Relaxed structures from a DFT study of Al(CH3CH(CH2)CH3)Br2 adsorbed on Al/Sc-terminated Al3Sc(111)

They can include metastable forms and reference structures, such as a clean host or a free molecule. Learned potentials proposed many of the starting structures, and made any amorphous part.

A slab (Al49Br2C4H9Sc16), relaxed in rev-vdW-DF2 with the first 32 atoms held:
80
Lattice="11.5808 0 0 -5.7904 10.0292 0 0 0 27.5" pbc="T T F"
Sc 0 0 6
Al 2.895 0 6
Sc 5.79 0 6
Al 8.686 0 6
Al -1.448 2.507 6
Al 1.448 2.507 6
Al 4.343 2.507 6
Al 7.238 2.507 6
Sc -2.895 5.015 6
Al 0 5.015 6
Sc 2.895 5.015 6
Al 5.79 5.015 6
Al -4.343 7.522 6
Al -1.448 7.522 6
Al 1.448 7.522 6
Al 4.343 7.522 6
Al 1.448 0.836 8.364
Al 4.343 0.836 8.364
Al 7.238 0.836 8.364
Al 10.133 0.836 8.364
Sc 0 3.343 8.364
Al 2.895 3.343 8.364
Sc 5.79 3.343 8.364
Al 8.686 3.343 8.364
Al -1.448 5.85 8.364
Al 1.448 5.85 8.364
Al 4.343 5.85 8.364
Al 7.238 5.85 8.364
Sc -2.895 8.358 8.364
Al 0 8.358 8.364
Sc 2.895 8.358 8.364
Al 5.79 8.358 8.364
Sc 2.903 1.678 10.717
Sc 8.69 1.675 10.706
Sc -0.016 6.679 10.722
Sc 5.78 6.689 10.693
Al -1.443 9.22 10.743
Al 0.004 1.726 10.776
Al 5.804 1.687 10.81
Al -1.442 4.167 10.77
Al 1.451 4.167 10.751
Al 4.376 4.167 10.778
Al 7.225 4.173 10.809
Al -2.915 6.704 10.766
Al 2.903 6.696 10.751
Al -4.315 9.186 10.76
Al 1.454 9.192 10.81
Al 4.301 9.181 10.774
Al -1.498 7.635 13.031
Sc -0.004 0.018 13.05
Al 0.094 4.938 13.088
Sc 2.928 5.024 13.131
Al 1.477 7.522 13.136
Al -1.415 2.531 13.238
Al 7.258 2.549 13.245
Al 4.387 2.571 13.194
Al 5.821 5.019 13.235
Sc -2.84 5.066 13.189
Al -4.369 7.579 13.166
Al 4.345 7.562 13.2
Al -2.945 10.001 13.191
Al 2.922 10.028 13.231
Al 1.464 2.506 13.281
Sc 0 10.026 13.28
H 2.913 5.975 15.267
Al 0.305 7.732 15.481
Br -1.822 6.169 15.593
H 3.132 4.265 15.872
Br -0.317 10.012 16.064
C 2.921 5.309 16.161
H 0.826 4.905 16.333
H 3.773 5.667 16.763
C 1.599 5.441 16.919
C 1.189 6.918 17.063
H 2.061 7.534 17.351
H 0.453 7.03 17.881
H 2.003 3.685 18.161
C 1.704 4.74 18.278
H 0.74 4.764 18.807
H 2.453 5.238 18.914

A slab (Al49Br2C4H9Sc16), relaxed in rev-vdW-DF2 with the first 32 atoms held:
80
Lattice="11.5808 0 0 -5.7904 10.0292 0 0 0 27.5" pbc="T T F"
Sc 0 0 6
Al 2.895 0 6
Sc 5.79 0 6
Al 8.686 0 6
Al -1.448 2.507 6
Al 1.448 2.507 6
Al 4.343 2.507 6
Al 7.238 2.507 6
Sc -2.895 5.015 6
Al 0 5.015 6
Sc 2.895 5.015 6
Al 5.79 5.015 6
Al -4.343 7.522 6
Al -1.448 7.522 6
Al 1.448 7.522 6
Al 4.343 7.522 6
Al 1.448 0.836 8.364
Al 4.343 0.836 8.364
Al 7.238 0.836 8.364
Al 10.133 0.836 8.364
Sc 0 3.343 8.364
Al 2.895 3.343 8.364
Sc 5.79 3.343 8.364
Al 8.686 3.343 8.364
Al -1.448 5.85 8.364
Al 1.448 5.85 8.364
Al 4.343 5.85 8.364
Al 7.238 5.85 8.364
Sc -2.895 8.358 8.364
Al 0 8.358 8.364
Sc 2.895 8.358 8.364
Al 5.79 8.358 8.364
Sc 2.895 1.677 10.708
Sc 8.665 1.665 10.715
Al -1.435 4.182 10.743
Al 7.219 4.187 10.744
Sc -0.006 6.681 10.701
Sc 5.796 6.694 10.715
Al 4.364 9.187 10.747
Al -0.001 1.681 10.81
Al 5.777 1.689 10.775
Al 1.413 4.156 10.774
Al 4.382 4.162 10.769
Al -2.895 6.738 10.78
Al 2.898 6.726 10.77
Al -4.33 9.201 10.811
Al -1.464 9.189 10.816
Al 1.442 9.175 10.763
Al 2.961 9.932 13.034
Al -1.434 2.545 13.112
Al 7.22 2.624 13.088
Sc -2.876 5.03 13.079
Sc 2.908 5.006 13.052
Sc 5.863 0.025 13.194
Al 1.472 2.542 13.233
Al 4.371 2.537 13.24
Al 0.015 4.988 13.226
Al -4.277 7.527 13.224
Al 1.479 7.493 13.184
Al 4.305 7.495 13.206
Al -2.855 10.016 13.245
Sc 11.575 0.006 13.29
Al 5.794 5.016 13.268
Al -1.429 7.539 13.273
H -2.499 4.422 15.413
Al 9.722 1.476 15.468
Br 7.395 0.414 15.664
Br 5.569 9.813 16.077
H 7.068 3.297 16.405
C 9.044 4.239 16.523
H 7.026 5.054 16.686
C 9.822 2.941 16.805
H -0.673 3.156 16.839
H -0.84 5.578 16.839
C 7.572 4.127 16.921
H -2.429 6.38 16.954
C -1.879 5.453 17.183
H 9.555 2.558 17.807
H 7.49 3.948 18.006
H -1.861 5.327 18.278

A slab (Al49Br2C4H9Sc16), relaxed in rev-vdW-DF2 with the first 32 atoms held:
80
Lattice="11.5808 0 0 -5.7904 10.0292 0 0 0 27.5" pbc="T T F"
Sc 0 0 6
Al 2.895 0 6
Sc 5.79 0 6
Al 8.686 0 6
Al -1.448 2.507 6
Al 1.448 2.507 6
Al 4.343 2.507 6
Al 7.238 2.507 6
Sc -2.895 5.015 6
Al 0 5.015 6
Sc 2.895 5.015 6
Al 5.79 5.015 6
Al -4.343 7.522 6
Al -1.448 7.522 6
Al 1.448 7.522 6
Al 4.343 7.522 6
Al 1.448 0.836 8.364
Al 4.343 0.836 8.364
Al 7.238 0.836 8.364
Al 10.133 0.836 8.364
Sc 0 3.343 8.364
Al 2.895 3.343 8.364
Sc 5.79 3.343 8.364
Al 8.686 3.343 8.364
Al -1.448 5.85 8.364
Al 1.448 5.85 8.364
Al 4.343 5.85 8.364
Al 7.238 5.85 8.364
Sc -2.895 8.358 8.364
Al 0 8.358 8.364
Sc 2.895 8.358 8.364
Al 5.79 8.358 8.364
Sc 2.885 1.674 10.693
Sc 8.669 1.664 10.722
Al 7.243 4.205 10.743
Sc 0.004 6.69 10.707
Sc 5.798 6.692 10.716
Al 0.007 1.681 10.752
Al 5.77 1.689 10.766
Al -1.442 4.177 10.81
Al 1.405 4.165 10.774
Al 4.37 4.171 10.76
Al -2.882 6.702 10.81
Al 2.899 6.74 10.776
Al -4.31 9.181 10.778
Al -1.461 9.188 10.809
Al 1.453 9.182 10.77
Al 4.346 9.181 10.752
Al 7.187 2.621 13.031
Sc 0.032 0.008 13.132
Al -1.419 2.507 13.138
Sc 2.891 5.032 13.05
Al 2.988 9.951 13.087
Al 2.925 0.003 13.235
Sc 5.844 0.051 13.188
Al 1.449 2.546 13.203
Al 4.315 2.564 13.164
Al 0.026 5.013 13.231
Al 5.74 4.986 13.191
Al 1.479 7.545 13.239
Al -4.299 7.584 13.194
Al -1.429 7.563 13.245
Sc 8.685 5.011 13.281
Al 4.358 7.519 13.279
H 0.019 0.949 15.276
Al 8.986 2.715 15.481
Br 6.849 1.162 15.591
H 6.004 9.258 15.862
Br 8.372 4.995 16.066
C 0.008 0.272 16.162
H 3.698 9.914 16.3
H 0.855 0.613 16.78
C 10.258 0.405 16.903
C 9.859 1.885 17.06
H -0.846 2.491 17.358
H 9.12 1.995 17.875
H 4.835 8.658 18.126
C 4.546 9.713 18.253
H 3.574 9.74 18.768
H 11.08 0.166 18.908

A slab (Al49Br2C4H9Sc16), relaxed in rev-vdW-DF2 with the first 32 atoms held:
80
Lattice="11.5808 0 0 -5.7904 10.0292 0 0 0 27.5" pbc="T T F"
Sc 0 0 6
Al 2.895 0 6
Sc 5.79 0 6
Al 8.686 0 6
Al -1.448 2.507 6
Al 1.448 2.507 6
Al 4.343 2.507 6
Al 7.238 2.507 6
Sc -2.895 5.015 6
Al 0 5.015 6
Sc 2.895 5.015 6
Al 5.79 5.015 6
Al -4.343 7.522 6
Al -1.448 7.522 6
Al 1.448 7.522 6
Al 4.343 7.522 6
Al 1.448 0.836 8.364
Al 4.343 0.836 8.364
Al 7.238 0.836 8.364
Al 10.133 0.836 8.364
Sc 0 3.343 8.364
Al 2.895 3.343 8.364
Sc 5.79 3.343 8.364
Al 8.686 3.343 8.364
Al -1.448 5.85 8.364
Al 1.448 5.85 8.364
Al 4.343 5.85 8.364
Al 7.238 5.85 8.364
Sc -2.895 8.358 8.364
Al 0 8.358 8.364
Sc 2.895 8.358 8.364
Al 5.79 8.358 8.364
Sc 2.881 1.679 10.717
Sc 8.676 1.674 10.704
Al 4.334 4.167 10.747
Sc 0.006 6.693 10.692
Sc 5.803 6.678 10.722
Al -4.357 9.227 10.74
Al -0.019 1.691 10.815
Al 5.782 1.723 10.776
Al -1.446 4.179 10.804
Al 1.403 4.164 10.78
Al 7.229 4.164 10.771
Al -2.877 6.699 10.767
Al 2.883 6.704 10.75
Al -1.484 9.182 10.769
Al 1.479 9.183 10.77
Al 4.329 9.191 10.817
Al -4.297 7.634 13.026
Sc 5.791 0.017 13.052
Al 5.692 4.935 13.087
Sc 2.865 5.025 13.099
Al 4.313 7.507 13.149
Al 8.64 0.001 13.219
Al -1.469 2.562 13.233
Al 1.41 2.565 13.212
Al -0.043 5.02 13.238
Sc 8.623 5.069 13.194
Al -1.416 7.567 13.188
Al 1.454 7.566 13.203
Al -2.862 10.001 13.189
Al 4.327 2.518 13.271
Al 7.21 2.519 13.254
Sc 5.786 10.026 13.288
H 3.378 5.141 15.393
Al 5.424 7.665 15.517
Br 7.582 6.252 15.625
Br -5.469 9.967 16.038
H 2.039 6.123 16.109
C 2.79 5.347 16.319
H 2.271 4.415 16.59
H 5.394 4.503 16.65
C 4.385 7.171 17.141
H 3.572 7.925 17.143
C 3.787 5.777 17.398
C 4.851 4.694 17.59
H 4.392 3.746 17.908
H 5.042 7.447 17.986
H 5.591 4.987 18.35
H 3.211 5.844 18.343

A slab (Al49Br2C4H9Sc16), relaxed in rev-vdW-DF2 with the first 32 atoms held:
80
Lattice="11.5808 0 0 -5.7904 10.0292 0 0 0 27.5" pbc="T T F"
Sc 0 0 6
Al 2.895 0 6
Sc 5.79 0 6
Al 8.686 0 6
Al -1.448 2.507 6
Al 1.448 2.507 6
Al 4.343 2.507 6
Al 7.238 2.507 6
Sc -2.895 5.015 6
Al 0 5.015 6
Sc 2.895 5.015 6
Al 5.79 5.015 6
Al -4.343 7.522 6
Al -1.448 7.522 6
Al 1.448 7.522 6
Al 4.343 7.522 6
Al 1.448 0.836 8.364
Al 4.343 0.836 8.364
Al 7.238 0.836 8.364
Al 10.133 0.836 8.364
Sc 0 3.343 8.364
Al 2.895 3.343 8.364
Sc 5.79 3.343 8.364
Al 8.686 3.343 8.364
Al -1.448 5.85 8.364
Al 1.448 5.85 8.364
Al 4.343 5.85 8.364
Al 7.238 5.85 8.364
Sc -2.895 8.358 8.364
Al 0 8.358 8.364
Sc 2.895 8.358 8.364
Al 5.79 8.358 8.364
Sc 2.888 1.682 10.709
Sc 8.67 1.679 10.718
Al 7.211 4.179 10.746
Sc -0.018 6.673 10.7
Sc 5.798 6.683 10.702
Al 0 1.682 10.807
Al 5.773 1.69 10.793
Al -1.425 4.164 10.762
Al 1.407 4.154 10.777
Al 4.37 4.162 10.769
Al -2.898 6.743 10.774
Al 2.884 6.719 10.757
Al -4.333 9.2 10.816
Al -1.471 9.194 10.824
Al 1.427 9.169 10.754
Al 4.35 9.175 10.761
Al 2.923 9.993 12.93
Sc -2.891 5.049 13.049
Sc 2.899 5.013 13.072
Al 1.456 7.493 13.147
Al 4.359 7.459 13.143
Al 1.438 2.534 13.249
Al 4.348 2.538 13.238
Al -1.448 2.591 13.198
Al 7.232 2.629 13.15
Al 5.797 4.991 13.228
Al -4.296 7.541 13.223
Sc 5.849 0.015 13.263
Al 0.003 4.997 13.261
Al -1.457 7.541 13.251
Al -2.889 10.025 13.252
Sc 5.736 10.019 13.312
Al 3.371 8.931 15.31
H 3.26 5.805 15.428
Br 7.095 0.55 15.7
Br 11.14 0.14 16.08
H 5.432 6.774 16.178
C 3.364 6.128 16.499
H 1.682 7.508 16.51
C 2.782 7.542 16.61
H 5.271 5.083 16.719
C 4.855 6.097 16.83
H 1.519 5.103 17.061
H 2.985 4.1 17.22
C 2.582 5.119 17.344
H 2.99 7.946 17.619
H 5.019 6.421 17.871
H 2.645 5.383 18.412
